Relaxed structures from a DFT study of a Si dangling bond (backed by three C) near the interface of SiO2 on the polar faces of 4H-SiC

They can include metastable forms and reference structures, such as a clean host or a free molecule. Learned potentials proposed many of the starting structures, and made any amorphous part.

A reaction's end (C91H9O63Si120, net moment 1 μB), relaxed in r2SCAN:
283
Lattice="11.0972 0 0 -0.4268 11.089 0 -0.8096 0.6209 25.9901" pbc="T T T"
C 4.064 4.632 0.501
C 4.934 1.631 0.642
C 3.173 7.622 0.621
C 7.963 1.038 0.73
C 0.975 5.298 0.722
C 6.16 6.86 0.695
C 8.278 9.024 0.694
C 10.853 0.108 0.756
C 1.889 2.379 0.753
C 10.017 3.048 0.778
C 7.036 3.886 0.771
C 9.186 6.064 0.808
C 0.186 8.285 0.796
C 5.306 9.813 0.777
C 2.32 10.557 0.752
Si 3.628 2.895 1.229
Si 2.757 5.85 1.165
Si 6.599 2.172 1.342
Si 5.741 5.127 1.289
Si 7.856 7.318 1.345
Si 4.88 8.082 1.327
Si 1.898 8.815 1.337
Si 7.036 10.318 1.265
Si 1.462 0.658 1.373
Si 0.608 3.575 1.377
Si 8.741 4.314 1.384
Si -0.222 6.582 1.429
Si 9.985 9.496 1.37
Si 4.036 11.039 1.356
Si 9.636 1.361 1.488
C 2.754 5.84 3.121
C 6.598 2.148 3.23
C 3.623 2.895 3.158
C 5.732 5.108 3.19
C 7.879 7.316 3.229
C 4.881 8.069 3.212
C 1.908 8.802 3.226
C 7.038 10.308 3.186
C 4.038 11.033 3.236
C 1.472 0.665 3.254
C 9.606 1.385 3.324
C 0.622 3.606 3.257
C 8.739 4.353 3.257
C -0.218 6.569 3.283
C 10.003 9.518 3.253
Si 5.313 3.384 3.837
Si 2.344 4.123 3.817
Si 7.442 5.591 3.85
Si 4.452 6.338 3.819
Si 1.5 7.069 3.847
Si 6.595 8.568 3.832
Si 6.175 0.425 3.856
Si 3.188 1.175 3.851
Si 0.214 1.892 3.915
Si 8.302 2.629 3.885
Si 10.449 4.841 3.887
Si 9.586 7.801 3.884
Si 3.61 9.303 3.86
Si 0.622 10.023 3.875
Si 8.73 10.747 3.893
C 6.175 0.414 5.75
C 5.317 3.378 5.739
C 2.347 4.123 5.73
C 7.447 5.593 5.742
C 4.458 6.34 5.725
C 1.498 7.071 5.744
C 6.595 8.562 5.733
C 3.188 1.17 5.755
C 0.205 1.895 5.791
C 8.302 2.629 5.767
C 10.448 4.847 5.767
C 9.589 7.804 5.768
C 3.611 9.3 5.756
C 0.626 10.027 5.771
C 8.729 10.752 5.776
Si 1.486 0.666 6.401
Si 9.584 1.393 6.385
Si 6.59 2.135 6.375
Si 3.617 2.89 6.383
Si 0.644 3.627 6.38
Si 8.733 4.359 6.372
Si 5.734 5.109 6.359
Si 2.767 5.841 6.381
Si -0.212 6.576 6.372
Si 7.87 7.324 6.363
Si 4.889 8.064 6.369
Si 1.911 8.795 6.389
Si 10.015 9.529 6.399
Si 7.02 10.275 6.394
Si 4.041 11.023 6.387
C 5.733 5.111 8.243
C 7.869 7.331 8.241
C 1.484 0.669 8.291
C 9.582 1.391 8.258
C 6.587 2.127 8.258
C 3.618 2.885 8.282
C 0.649 3.628 8.26
C 8.737 4.358 8.251
C 2.764 5.841 8.281
C -0.207 6.581 8.25
C 4.892 8.063 8.266
C 1.911 8.796 8.281
C 10.017 9.534 8.285
C 7.02 10.279 8.286
C 4.04 11.02 8.284
Si 6.999 3.858 8.84
Si 9.169 6.115 8.835
Si 7.879 0.918 8.917
Si 4.888 1.652 8.937
Si 1.915 2.4 8.926
Si 10.044 3.106 8.854
Si 4.04 4.607 8.917
Si 1.058 5.347 8.917
Si 6.17 6.831 8.892
Si 3.194 7.565 8.919
Si 0.203 8.299 8.909
Si 8.302 9.045 8.908
Si 5.314 9.784 8.922
Si 2.336 10.522 8.918
Si -0.659 11.265 8.911
C 10.056 3.095 10.716
C 6.992 3.85 10.692
C 9.172 6.122 10.687
C 7.882 0.924 10.829
C 1.912 2.409 10.833
C 4.046 4.607 10.822
C 1.057 5.343 10.831
C 6.173 6.83 10.791
C 3.198 7.567 10.827
C 0.199 8.295 10.805
C 8.301 9.046 10.804
C 5.315 9.785 10.826
C 2.332 10.523 10.807
C -0.664 11.274 10.804
C 4.886 1.651 10.865
Si 8.739 4.356 11.112
Si 1.477 0.674 11.416
Si 5.777 5.092 11.395
Si -0.245 6.563 11.424
Si 7.888 7.3 11.401
Si 1.902 8.796 11.432
Si 10.018 9.543 11.409
Si 7.025 10.281 11.446
Si 9.591 1.426 11.458
Si 6.609 2.166 11.455
Si 3.607 2.9 11.5
Si 0.608 3.621 11.464
Si 2.772 5.842 11.461
Si 4.907 8.062 11.468
Si 4.027 11 11.479
C 8.747 4.34 12.837
C 1.479 0.676 13.274
C 5.822 5.079 13.276
C -0.275 6.533 13.348
C 7.907 7.271 13.301
C 1.887 8.801 13.313
C 10.02 9.559 13.281
C 7.024 10.282 13.335
C 9.587 1.453 13.437
C 6.62 2.18 13.39
C 0.569 3.625 13.418
C 2.805 5.845 13.363
C 4.922 8.06 13.409
C 4.025 10.986 13.399
C 3.588 2.916 13.461
Si 7.639 5.435 13.81
Si 8.355 2.877 13.889
Si 10.197 4.786 13.876
Si 4.568 6.303 13.927
Si 1.454 7.064 13.917
Si 9.599 7.821 13.875
Si 0.621 10.046 13.902
Si 8.731 10.781 13.942
Si 6.172 0.432 13.967
Si 3.166 1.147 13.968
Si 0.228 1.874 14.001
Si 5.346 3.416 13.975
Si 2.257 4.184 14.045
Si 6.664 8.53 13.974
Si 3.567 9.231 14.037
C 8.707 4.389 15.16
O 9.53 7.97 15.505
O 0.67 10.216 15.549
O 6.053 0.441 15.583
O 2.957 1.032 15.601
O 5.481 3.639 15.611
O 4.822 6.194 15.556
O 6.978 8.576 15.61
O 8.725 10.535 15.578
O 0.427 1.662 15.664
O 2.014 4.438 15.665
O 3.347 9.006 15.662
Si 1.532 0.551 16.232
H 8.68 4.425 16.245
Si 8.47 9.027 16.152
Si 5.184 4.943 16.532
H -0.252 6.234 16.6
H -0.332 5.534 16.833
O 2.372 6.786 16.946
Si 6.199 0.744 17.148
H 10.378 1.746 17.088
Si 2.377 5.168 17.073
Si 3.049 8.261 17.086
O 7.425 1.78 17.331
O 3.869 4.658 17.427
O 4.86 1.452 17.74
O 6.281 5.284 17.664
O 8.727 8.973 17.721
O 4.496 8.147 17.795
O 1.219 11.508 17.834
O 6.036 10.391 17.857
O 9.997 1.534 17.952
O 2.065 9.099 18.065
O 1.507 4.636 18.333
Si 8.589 2.157 18.389
O 8.713 3.78 18.526
Si 5.535 9.052 18.631
O 8.917 6.494 18.721
Si 1.458 10.322 18.942
Si 8.356 7.999 18.954
O 6.743 8.063 19.047
Si 4.534 2.216 19.136
O 2.975 2.62 19.255
Si 5.87 5.038 19.256
O 5.473 3.481 19.399
Si 8.682 5.082 19.496
Si 1.88 3.732 19.643
O 0.037 10.01 19.638
H 4.822 5.934 19.733
O 8.148 1.455 19.781
O 4.813 9.548 19.974
O 0.519 3.03 20.177
O 7.208 5.219 20.152
O 2.476 10.664 20.178
O 4.936 1.165 20.287
O 9.007 8.607 20.29
O 9.787 4.885 20.652
Si 4.033 10.765 20.672
Si 10.073 9.698 20.817
O 2.44 4.66 20.879
Si 8.664 1.177 21.281
Si -0.521 3.618 21.288
O 9.252 11 21.318
O 9.522 2.486 21.722
O 1.055 6.707 21.75
O -0.238 9.028 22.067
O 7.346 0.941 22.213
Si 1.655 5.256 22.174
O 4.515 10.671 22.218
O 0.411 4.228 22.491
Si 0.194 7.643 22.753
Si 5.619 11.523 23.064
O 9.968 6.797 23.199
O 2.533 5.518 23.509
O 5.218 1.567 23.834
O 1.142 7.925 24.042
O 8.838 4.46 24.095
O 4.106 3.7 24.219
O 9.771 2.031 24.312
O 5.084 5.987 24.308
O 3.939 8.179 24.264
O 6.681 8.242 24.275
O 2.394 10.117 24.331
O 8.709 10.376 24.327
O 6.159 10.647 24.297
O 0.002 11.232 24.328
O 2.619 1.584 24.364
Si 9.595 5.877 24.468
Si 3.68 5.176 24.605
Si 4.073 2.204 24.749
Si 5.324 7.51 24.817
Si 2.444 8.561 24.762
Si 7.317 9.669 24.83
Si 1.501 11.317 24.9
Si 9.635 11.624 24.882
Si 8.803 3.121 25.041
O 7.45 2.138 25.32
O -0.088 5.665 25.281
O 8.553 6.763 25.35
H 0.997 3.011 25.648
H 6.258 4.495 25.667
H -0.643 8.859 25.691
H 4.465 10.445 25.674

A reaction's end (C91H9O63Si120, net moment 1 μB), relaxed in r2SCAN:
283
Lattice="11.0972 0 0 -0.4268 11.089 0 -0.8096 0.6209 25.9901" pbc="T T T"
C 4.063 4.635 0.495
C 4.935 1.634 0.641
C 3.173 7.626 0.619
C 7.963 1.042 0.73
C 0.975 5.302 0.721
C 6.161 6.863 0.693
C 8.278 9.028 0.695
C 10.853 0.112 0.757
C 1.888 2.383 0.752
C 10.015 3.053 0.778
C 7.036 3.89 0.771
C 9.186 6.067 0.808
C 0.185 8.29 0.796
C 5.306 9.816 0.777
C 2.32 10.561 0.751
Si 3.629 2.899 1.226
Si 2.757 5.854 1.163
Si 6.599 2.176 1.342
Si 5.741 5.13 1.286
Si 7.856 7.321 1.346
Si 4.881 8.085 1.326
Si 1.898 8.819 1.335
Si 7.036 10.322 1.265
Si 1.462 0.662 1.372
Si 0.608 3.58 1.376
Si 8.74 4.318 1.385
Si -0.222 6.586 1.429
Si 9.985 9.5 1.37
Si 4.037 11.043 1.356
Si 9.635 1.366 1.488
C 2.756 5.845 3.12
C 6.599 2.153 3.23
C 3.624 2.9 3.156
C 5.733 5.112 3.188
C 7.88 7.32 3.229
C 4.883 8.072 3.211
C 1.909 8.806 3.224
C 7.038 10.313 3.188
C 4.04 11.037 3.235
C 1.471 0.67 3.252
C 9.605 1.39 3.324
C 0.622 3.611 3.256
C 8.739 4.358 3.258
C -0.218 6.573 3.283
C 10.003 9.523 3.253
Si 3.189 1.179 3.848
Si 5.315 3.389 3.837
Si 2.343 4.127 3.815
Si 4.455 6.341 3.819
Si 1.5 7.073 3.845
Si 6.597 8.572 3.833
Si 6.176 0.432 3.858
Si 0.213 1.898 3.914
Si 8.303 2.635 3.888
Si 10.449 4.846 3.888
Si 7.443 5.596 3.852
Si 9.585 7.806 3.884
Si 3.612 9.307 3.857
Si 0.622 10.027 3.872
Si 8.73 10.754 3.894
C 5.32 3.384 5.74
C 2.345 4.127 5.728
C 7.449 5.598 5.746
C 4.463 6.343 5.726
C 1.497 7.075 5.742
C 6.598 8.568 5.735
C 6.178 0.423 5.754
C 3.189 1.174 5.751
C 0.204 1.9 5.79
C 8.303 2.637 5.771
C 10.447 4.853 5.768
C 9.589 7.811 5.768
C 3.615 9.305 5.751
C 0.626 10.031 5.766
C 8.729 10.762 5.777
Si 1.485 0.669 6.395
Si 9.585 1.403 6.391
Si 6.594 2.146 6.384
Si 3.618 2.895 6.376
Si 0.641 3.631 6.381
Si 8.734 4.365 6.379
Si 5.74 5.11 6.366
Si 2.769 5.847 6.373
Si -0.214 6.582 6.373
Si 7.873 7.329 6.368
Si 4.892 8.069 6.367
Si 1.914 8.801 6.38
Si 10.014 9.537 6.396
Si 7.022 10.282 6.396
Si 4.043 11.028 6.382
C 7.872 7.333 8.248
C 1.482 0.672 8.283
C 9.583 1.405 8.268
C 6.593 2.141 8.274
C 3.62 2.889 8.27
C 0.643 3.632 8.263
C 8.74 4.365 8.258
C 5.743 5.111 8.257
C 2.768 5.848 8.268
C -0.212 6.588 8.253
C 4.896 8.069 8.262
C 1.916 8.803 8.268
C 10.014 9.545 8.28
C 7.023 10.284 8.289
C 4.042 11.025 8.278
Si 7.882 0.922 8.924
Si 4.888 1.657 8.928
Si 1.917 2.402 8.908
Si 10.035 3.123 8.879
Si 7.022 3.869 8.876
Si 4.04 4.611 8.906
Si 1.063 5.353 8.901
Si 9.165 6.109 8.854
Si 6.172 6.837 8.895
Si 3.196 7.572 8.909
Si 0.206 8.315 8.891
Si 8.302 9.047 8.911
Si 5.316 9.789 8.92
Si 2.338 10.53 8.906
Si -0.662 11.276 8.912
C 9.169 6.115 10.716
C 7.884 0.925 10.834
C 4.884 1.655 10.847
C 1.919 2.405 10.801
C 10.05 3.116 10.758
C 7.03 3.865 10.751
C 4.041 4.609 10.804
C 1.066 5.353 10.802
C 6.17 6.835 10.792
C 3.201 7.577 10.815
C 0.205 8.322 10.772
C 8.3 9.043 10.811
C 5.316 9.79 10.825
C 2.333 10.534 10.794
C -0.671 11.287 10.808
Si 8.769 4.374 11.265
Si 1.475 0.682 11.405
Si 6.601 2.16 11.449
Si 0.639 3.621 11.434
Si 5.763 5.097 11.388
Si 2.776 5.851 11.441
Si -0.231 6.594 11.369
Si 7.882 7.296 11.418
Si 1.906 8.814 11.412
Si 10.017 9.551 11.402
Si 9.584 1.437 11.48
Si 3.604 2.899 11.476
Si 4.907 8.068 11.467
Si 7.025 10.282 11.451
Si 4.026 11.005 11.472
C 8.823 4.38 13.05
C 5.776 5.078 13.248
C -0.233 6.595 13.236
C 1.469 0.685 13.262
C 0.64 3.62 13.348
C 2.793 5.869 13.346
C 7.889 7.259 13.326
C 1.892 8.821 13.287
C 10.015 9.56 13.273
C 7.022 10.283 13.341
C 6.585 2.163 13.354
C 3.583 2.91 13.424
C 4.921 8.063 13.412
C 4.017 10.984 13.395
C 9.567 1.467 13.479
Si 10.432 4.874 13.841
Si 8.26 2.85 13.949
Si 5.316 3.404 13.95
Si 7.536 5.427 13.871
Si 4.547 6.306 13.92
Si 1.447 7.102 13.875
Si 9.604 7.81 13.852
Si 0.618 10.055 13.888
Si 6.158 0.427 13.96
Si 3.16 1.151 13.953
Si 0.23 1.895 13.993
Si 2.289 4.191 14.018
Si 6.661 8.534 13.983
Si 3.561 9.228 14.035
Si 8.732 10.778 13.951
C 7.882 4.174 15.295
H 10.332 4.905 15.321
H 1.256 7.148 15.318
O 9.55 7.937 15.486
O 0.671 10.231 15.534
O 6.051 0.443 15.578
O 2.964 1.037 15.587
O 5.325 3.588 15.594
O 2.042 4.464 15.639
O 4.785 6.165 15.552
O 6.991 8.566 15.617
O 8.744 10.51 15.581
O 0.445 1.69 15.656
O 3.323 8.947 15.653
Si 8.496 8.997 16.144
Si 1.537 0.563 16.222
H 7.948 4.222 16.371
Si 5.135 4.905 16.525
Si 6.196 0.734 17.147
H 10.394 1.759 17.099
Si 2.366 5.135 17.089
O 2.395 6.754 17.078
Si 3.057 8.24 17.108
O 7.42 1.768 17.333
O 3.848 4.615 17.46
O 6.244 5.253 17.649
O 4.857 1.435 17.75
O 8.759 8.948 17.712
O 4.516 8.154 17.792
O 1.224 11.513 17.824
O 9.995 1.508 17.944
O 6.052 10.385 17.853
O 2.074 9.108 18.059
O 1.454 4.564 18.301
Si 8.591 2.137 18.386
O 8.712 3.762 18.505
Si 5.557 9.048 18.631
O 8.934 6.47 18.696
Si 8.38 7.977 18.943
Si 1.464 10.327 18.935
O 6.766 8.057 19.04
Si 4.529 2.202 19.145
Si 5.857 5.024 19.249
O 2.966 2.594 19.265
O 5.463 3.469 19.414
Si 8.686 5.063 19.475
Si 1.854 3.698 19.631
O 0.044 10.021 19.635
H 4.821 5.928 19.734
O 8.149 1.442 19.78
O 4.836 9.543 19.977
O 7.21 5.212 20.123
O 0.505 2.989 20.185
O 2.487 10.657 20.17
O 4.942 1.155 20.297
O 9.038 8.576 20.279
O 9.78 4.857 20.64
Si 4.041 10.752 20.672
O 2.412 4.653 20.849
Si 10.082 9.688 20.81
Si 8.659 1.158 21.281
Si -0.53 3.596 21.29
O 9.242 10.977 21.311
O 9.513 2.467 21.732
O 1.05 6.7 21.744
O -0.226 9.028 22.064
O 7.339 0.924 22.209
Si 1.646 5.246 22.158
O 4.511 10.654 22.222
O 0.403 4.218 22.484
Si 0.198 7.641 22.75
Si 5.613 11.513 23.064
O 9.969 6.801 23.199
O 2.536 5.501 23.488
O 5.213 1.561 23.828
O 1.15 7.918 24.037
O 8.836 4.464 24.095
O 4.12 3.701 24.221
O 9.771 2.037 24.315
O 5.081 5.993 24.302
O 3.941 8.186 24.263
O 6.683 8.244 24.274
O 2.39 10.12 24.329
O 8.707 10.381 24.328
O 6.156 10.647 24.304
O 0 11.237 24.328
O 2.618 1.59 24.364
Si 9.595 5.881 24.467
Si 3.68 5.177 24.595
Si 4.075 2.205 24.748
Si 5.324 7.514 24.814
Si 2.446 8.565 24.76
Si 7.317 9.671 24.832
Si 1.5 11.322 24.899
Si 9.634 11.629 24.883
Si 8.801 3.126 25.041
O 7.448 2.143 25.32
O -0.088 5.668 25.28
O 8.553 6.767 25.35
H 0.997 3.016 25.647
H 6.258 4.498 25.666
H -0.645 8.864 25.69
H 4.466 10.448 25.675

A reaction's end (C91H9O63Si120, net moment 1 μB), relaxed in r2SCAN:
283
Lattice="11.0972 0 0 -0.4268 11.089 0 -0.8096 0.6209 25.9901" pbc="T T T"
C 4.064 4.632 0.5
C 4.935 1.632 0.644
C 3.174 7.624 0.622
C 7.965 1.039 0.731
C 0.976 5.299 0.722
C 6.161 6.861 0.695
C 8.279 9.025 0.694
C 10.854 0.11 0.756
C 1.89 2.38 0.754
C 10.018 3.049 0.778
C 7.037 3.887 0.772
C 9.187 6.064 0.81
C 0.187 8.287 0.797
C 5.308 9.814 0.778
C 2.321 10.558 0.753
Si 3.63 2.896 1.23
Si 2.758 5.851 1.165
Si 6.6 2.173 1.343
Si 5.742 5.128 1.289
Si 7.857 7.319 1.346
Si 4.881 8.083 1.328
Si 1.899 8.816 1.338
Si 7.037 10.319 1.266
Si 1.463 0.659 1.373
Si 0.609 3.577 1.378
Si 8.742 4.315 1.385
Si -0.221 6.583 1.43
Si 9.986 9.498 1.37
Si 4.037 11.04 1.357
Si 9.637 1.363 1.489
C 2.756 5.842 3.121
C 6.6 2.149 3.231
C 3.625 2.897 3.159
C 5.734 5.11 3.19
C 7.881 7.317 3.229
C 4.883 8.07 3.213
C 1.91 8.803 3.227
C 7.04 10.31 3.187
C 4.04 11.034 3.237
C 1.473 0.666 3.255
C 9.607 1.386 3.325
C 0.624 3.607 3.257
C 8.741 4.354 3.258
C -0.216 6.57 3.284
C 10.005 9.519 3.253
Si 5.315 3.385 3.838
Si 2.346 4.124 3.817
Si 4.454 6.339 3.82
Si 1.502 7.07 3.847
Si 6.597 8.569 3.833
Si 6.177 0.427 3.857
Si 3.19 1.177 3.852
Si 0.216 1.894 3.916
Si 8.304 2.631 3.886
Si 10.451 4.842 3.888
Si 7.444 5.593 3.851
Si 9.587 7.803 3.885
Si 3.612 9.305 3.861
Si 0.624 10.024 3.876
Si 8.732 10.749 3.894
C 5.32 3.38 5.74
C 2.35 4.125 5.731
C 7.449 5.595 5.743
C 4.461 6.342 5.726
C 1.5 7.072 5.745
C 6.597 8.564 5.734
C 6.177 0.416 5.751
C 3.19 1.171 5.756
C 0.207 1.897 5.792
C 8.304 2.631 5.768
C 10.45 4.849 5.768
C 9.592 7.806 5.768
C 3.614 9.302 5.757
C 0.628 10.028 5.772
C 8.732 10.754 5.777
Si 1.488 0.668 6.402
Si 9.586 1.395 6.386
Si 6.593 2.137 6.377
Si 3.62 2.892 6.384
Si 0.647 3.628 6.381
Si 8.735 4.361 6.373
Si 5.737 5.11 6.36
Si 2.769 5.843 6.381
Si -0.209 6.578 6.373
Si 7.872 7.326 6.364
Si 4.892 8.066 6.37
Si 1.914 8.797 6.389
Si 10.018 9.531 6.399
Si 7.023 10.277 6.395
Si 4.044 11.025 6.388
C 5.736 5.113 8.244
C 7.872 7.333 8.242
C 1.487 0.671 8.292
C 9.585 1.393 8.26
C 6.59 2.129 8.26
C 3.621 2.887 8.283
C 0.652 3.63 8.261
C 8.74 4.36 8.252
C 2.767 5.843 8.281
C -0.204 6.584 8.251
C 4.895 8.065 8.267
C 1.914 8.798 8.281
C 10.02 9.536 8.286
C 7.023 10.281 8.288
C 4.043 11.022 8.286
Si 7.002 3.86 8.842
Si 9.173 6.116 8.837
Si 7.882 0.92 8.919
Si 4.891 1.654 8.939
Si 1.918 2.402 8.926
Si 10.047 3.108 8.855
Si 4.044 4.609 8.918
Si 1.061 5.349 8.917
Si 6.174 6.833 8.893
Si 3.197 7.568 8.92
Si 0.206 8.302 8.91
Si 8.305 9.047 8.909
Si 5.317 9.786 8.923
Si 2.339 10.524 8.918
Si -0.656 11.267 8.913
C 10.059 3.097 10.717
C 6.996 3.852 10.695
C 9.175 6.123 10.689
C 7.886 0.926 10.831
C 1.916 2.411 10.833
C 4.05 4.61 10.823
C 1.061 5.346 10.83
C 6.177 6.833 10.792
C 3.202 7.57 10.827
C 0.203 8.297 10.805
C 8.305 9.048 10.806
C 5.318 9.788 10.827
C 2.335 10.526 10.807
C -0.66 11.275 10.806
C 4.89 1.654 10.868
Si 8.743 4.358 11.117
Si 1.48 0.676 11.417
Si 5.781 5.094 11.398
Si -0.241 6.565 11.423
Si 7.893 7.302 11.403
Si 1.905 8.799 11.432
Si 10.022 9.545 11.412
Si 7.028 10.283 11.448
Si 9.594 1.428 11.461
Si 6.614 2.169 11.459
Si 3.611 2.903 11.502
Si 0.612 3.623 11.462
Si 2.776 5.845 11.46
Si 4.911 8.065 11.468
Si 4.03 11.003 11.48
C 8.751 4.343 12.842
C 1.483 0.678 13.275
C 5.827 5.083 13.28
C -0.269 6.536 13.346
C 7.913 7.274 13.302
C 1.891 8.804 13.313
C 10.025 9.56 13.284
C 7.028 10.284 13.337
C 9.591 1.455 13.44
C 6.625 2.184 13.397
C 0.573 3.626 13.413
C 2.809 5.848 13.361
C 4.927 8.062 13.409
C 4.028 10.989 13.399
C 3.592 2.92 13.463
Si 7.646 5.44 13.816
Si 8.363 2.881 13.897
Si 10.206 4.79 13.875
Si 4.571 6.306 13.928
Si 1.459 7.067 13.917
Si 9.606 7.82 13.879
Si 0.626 10.049 13.904
Si 8.735 10.781 13.946
Si 6.174 0.433 13.969
Si 3.17 1.15 13.969
Si 0.232 1.877 14
Si 5.35 3.42 13.979
Si 2.258 4.189 14.041
Si 6.668 8.531 13.974
Si 3.572 9.233 14.036
C 8.726 4.403 15.168
O 9.537 7.959 15.511
O 6.046 0.437 15.583
O 2.96 1.036 15.601
O 5.481 3.645 15.616
O 4.816 6.198 15.558
O 6.983 8.572 15.61
O 0.674 10.221 15.551
O 8.731 10.528 15.58
O 0.43 1.669 15.662
O 1.995 4.454 15.658
O 3.352 9.003 15.66
Si 1.533 0.559 16.233
Si 8.477 9.019 16.153
H 8.703 4.441 16.254
Si 5.178 4.948 16.535
O 2.349 6.793 16.949
Si 6.189 0.737 17.149
H 10.379 1.756 17.093
Si 2.367 5.173 17.069
Si 3.044 8.264 17.084
O 7.417 1.77 17.328
O 3.858 4.663 17.424
O 4.851 1.448 17.741
O 6.269 5.29 17.672
O 8.723 8.968 17.724
O 1.641 0.437 17.835
O 4.488 8.135 17.799
O 9.989 1.528 17.948
O 6.023 10.383 17.855
O 2.075 9.13 18.052
O 1.483 4.625 18.31
Si 8.58 2.146 18.387
O 8.696 3.768 18.529
Si 5.524 9.047 18.633
O 8.884 6.478 18.698
H 0.371 7.262 18.785
Si 1.452 10.336 18.941
Si 8.348 7.989 18.951
Si 4.523 2.216 19.134
O 6.735 8.065 19.055
O 2.964 2.623 19.247
Si 5.86 5.037 19.263
O 5.461 3.48 19.397
Si 8.668 5.074 19.491
H 0.497 7.063 19.486
Si 1.862 3.732 19.627
O 0.029 10.031 19.633
H 4.812 5.932 19.743
O 8.14 1.437 19.776
O 4.798 9.547 19.973
O 0.505 3.026 20.166
O 7.199 5.211 20.16
O 2.466 10.67 20.183
O 4.925 1.167 20.289
O 9.014 8.589 20.284
O 9.779 4.884 20.644
Si 4.024 10.766 20.672
Si 10.07 9.691 20.81
O 2.421 4.664 20.863
Si 8.657 1.166 21.277
Si -0.531 3.614 21.279
O 9.24 10.985 21.319
O 9.514 2.479 21.713
O 1.056 6.702 21.766
O -0.233 9.024 22.058
O 7.339 0.937 22.211
Si 1.649 5.245 22.173
O 4.51 10.668 22.217
O 0.402 4.219 22.483
Si 0.193 7.645 22.759
Si 5.615 11.518 23.064
O 9.965 6.802 23.202
O 2.531 5.499 23.506
O 5.216 1.561 23.837
O 1.141 7.929 24.047
O 8.838 4.461 24.095
O 4.119 3.699 24.223
O 9.77 2.032 24.31
O 5.082 5.989 24.306
O 3.938 8.181 24.264
O 6.682 8.241 24.275
O 2.396 10.121 24.332
O 8.71 10.376 24.328
O 6.158 10.643 24.297
O 0.002 11.233 24.328
O 2.618 1.589 24.366
Si 9.593 5.878 24.469
Si 3.682 5.174 24.604
Si 4.075 2.204 24.752
Si 5.324 7.512 24.816
Si 2.445 8.565 24.764
Si 7.318 9.668 24.83
Si 1.502 11.32 24.901
Si 9.635 11.625 24.881
Si 8.803 3.121 25.04
O 7.451 2.138 25.321
O -0.088 5.666 25.281
O 8.552 6.764 25.352
H 0.999 3.013 25.649
H 6.259 4.496 25.667
H -0.641 8.861 25.692
H 4.466 10.446 25.675
